Relaxed structures from a DFT study of a free-standing (-111) film of 5 cation layers cut from monoclinic (P21/c) ZrO2; with 1 × (O replaced by 2 F) on each face per 44 Å² cell

They can include metastable forms, forms that only their symmetry keeps from distorting, and reference structures, such as a clean host or a free molecule. Many lattices were held, and may come from another functional. Learned potentials proposed many of the starting structures, and made any amorphous part.

A film (4 F, 38 O and 20 Zr atoms), relaxed in r2SCAN+rVV10:
62
Lattice="6.7597 0 0 3.2553 6.5656 0 0 0 29.6" pbc="T T F"
F 5.548 6.034 6.999
F 8.468 4.414 7.212
O 5.528 3.49 7.772
O 0.041 0.076 7.951
O 3.346 2.299 8.021
Zr 3.668 4.523 8.153
Zr 5.365 1.506 8.477
Zr 2.069 0.808 8.559
Zr 7.043 4.473 8.792
O 7.329 6.496 8.843
O 7.376 2.288 9.148
O 5.093 5.354 9.46
O 2.392 4.446 9.699
O 5.163 1.984 10.406
O 2.353 1.133 10.752
O 6.918 4.267 10.946
Zr 7.154 2.06 11.29
O 0.157 0.011 11.392
Zr 5.396 5.674 11.57
Zr 8.89 5.016 11.693
O 4.086 4.121 11.933
Zr 3.856 2.076 11.997
O 7.369 6.431 12.297
O 1.883 2.992 12.502
O 5.835 2.159 12.884
O 5.169 6.178 13.556
O 9.119 5.311 13.927
O 3.636 1.873 14.141
O 6.921 4.183 14.539
Zr 7.141 6.229 14.46
Zr 2.128 3.298 14.723
Zr 5.621 2.624 14.875
O 7.588 1.739 15.059
Zr 3.864 6.259 15.138
O 4.113 4.048 15.457
O 5.39 0.611 15.671
O 5.835 6.309 16.042
O 1.914 3.762 16.715
O 5.866 2.929 17.096
O 3.636 6.056 17.301
Zr 3.893 3.845 17.601
O 3.663 1.799 17.667
Zr 5.619 0.904 17.905
Zr 2.353 0.246 18.028
O 7.592 5.909 18.205
Zr 7.354 3.861 18.308
O 0.832 1.653 18.653
O 5.396 4.788 18.846
O 2.586 3.938 19.192
O 5.358 1.471 19.899
O 2.656 0.565 20.139
O 7.133 3.631 20.45
Zr 7.466 1.446 20.806
O 3.677 5.989 20.759
Zr 5.681 5.112 21.04
Zr 2.385 4.412 21.122
Zr 4.081 1.395 21.447
O 4.404 3.619 21.576
O 7.71 5.843 21.646
O 2.221 2.429 21.827
F 6.041 1.506 22.387
F 5.462 6.45 22.601

A film (4 F, 38 O and 20 Zr atoms), relaxed in r2SCAN+rVV10:
62
Lattice="6.7597 0 0 3.2553 6.5656 0 0 0 30.5" pbc="T T F"
F 3.973 4.859 6.995
F 8.38 4.307 8.112
O 5.595 3.495 8.665
O 0.209 0.277 8.767
Zr 3.669 4.514 8.85
O 3.339 2.44 9.048
O 7.211 6.561 9.204
Zr 5.387 1.559 9.304
Zr 2.039 0.933 9.543
Zr 7.06 4.539 9.694
O 7.387 2.384 10.141
O 5.134 5.454 10.232
O 9.037 4.77 10.534
O 5.143 1.818 11.276
O 2.352 1.127 11.636
O 6.865 4.296 11.856
Zr 7.115 2.073 12.202
O 0.172 0.043 12.389
Zr 8.868 5.028 12.535
Zr 5.362 5.675 12.45
O 4.046 4.104 12.654
Zr 3.846 2.077 12.883
O 7.354 6.438 13.197
O 1.875 3.002 13.373
O 5.783 2.26 13.762
O 5.17 6.057 14.454
O 9.11 5.28 14.831
O 3.615 1.851 15.021
Zr 7.133 6.193 15.343
O 6.92 4.159 15.498
Zr 2.113 3.277 15.615
Zr 5.604 2.595 15.78
O 7.566 1.695 15.873
Zr 3.854 6.225 16.033
O 4.102 4.011 16.364
O 5.377 0.588 16.565
O 5.82 6.322 16.929
O 1.91 3.677 17.62
O 5.86 2.882 17.997
O 3.624 6.011 18.19
Zr 3.882 3.796 18.501
O 3.662 1.755 18.593
Zr 5.608 0.859 18.806
Zr 2.345 0.198 18.925
O 7.582 5.857 19.082
Zr 7.347 3.811 19.21
O 0.824 1.601 19.554
O 5.387 4.743 19.745
O 2.577 3.903 20.093
O 5.356 1.41 20.805
O 2.651 0.514 21.04
O 7.124 3.579 21.348
Zr 0.699 1.394 21.708
O 3.676 5.937 21.673
Zr 5.675 5.061 21.941
Zr 2.38 4.359 22.025
Zr 4.074 1.341 22.351
O 4.4 3.564 22.477
O 7.706 5.788 22.544
O 2.214 2.378 22.726
F 6.035 1.454 23.292
F 5.473 6.403 23.505

A film (4 F, 38 O and 20 Zr atoms), relaxed in r2SCAN+rVV10:
62
Lattice="6.7597 0 0 3.2553 6.5656 0 0 0 31.4" pbc="T T F"
F 3.984 4.894 6.999
F 8.391 4.336 8.115
O 5.606 3.529 8.669
O 0.22 0.319 8.766
Zr 3.679 4.552 8.854
O 3.35 2.483 9.068
O 3.959 0.034 9.184
Zr 5.397 1.594 9.305
Zr 2.048 0.969 9.546
Zr 7.069 4.581 9.694
O 7.4 2.423 10.15
O 5.143 5.493 10.231
O 9.04 4.835 10.53
O 5.157 1.824 11.28
O 2.361 1.151 11.643
O 6.876 4.334 11.854
Zr 7.123 2.106 12.206
O 0.185 0.081 12.436
Zr 8.878 5.061 12.535
Zr 5.371 5.703 12.459
O 4.045 4.131 12.608
Zr 3.857 2.11 12.883
O 7.367 6.467 13.215
O 1.884 3.035 13.372
O 5.785 2.349 13.755
O 5.191 6.001 14.472
O 9.121 5.277 14.841
O 3.628 1.867 15.012
Zr 7.143 6.203 15.354
Zr 2.13 3.281 15.614
O 6.946 4.181 15.611
O 7.564 1.694 15.79
Zr 5.62 2.594 15.787
Zr 3.863 6.237 16.047
O 4.122 4.009 16.388
O 5.388 0.599 16.56
O 5.815 6.439 16.929
O 1.965 3.528 17.646
O 5.865 2.841 18.029
O 3.638 5.975 18.186
Zr 3.892 3.766 18.517
O 3.704 1.745 18.792
Zr 2.378 0.172 18.942
Zr 5.631 0.816 18.866
O 7.564 5.795 18.965
Zr 7.386 3.771 19.195
O 0.874 1.542 19.547
O 5.388 4.726 19.758
O 2.592 4.053 20.12
O 5.469 1.042 20.871
O 2.607 0.384 21.169
O 7.11 3.454 21.251
Zr 0.681 1.297 21.706
Zr 5.702 4.908 21.856
Zr 2.354 4.284 22.096
O 3.792 5.843 22.217
O 4.401 3.395 22.333
Zr 4.071 1.325 22.546
O 7.53 5.558 22.635
O 2.144 2.348 22.731
F 6.119 1.541 23.285
F 3.764 0.982 24.401
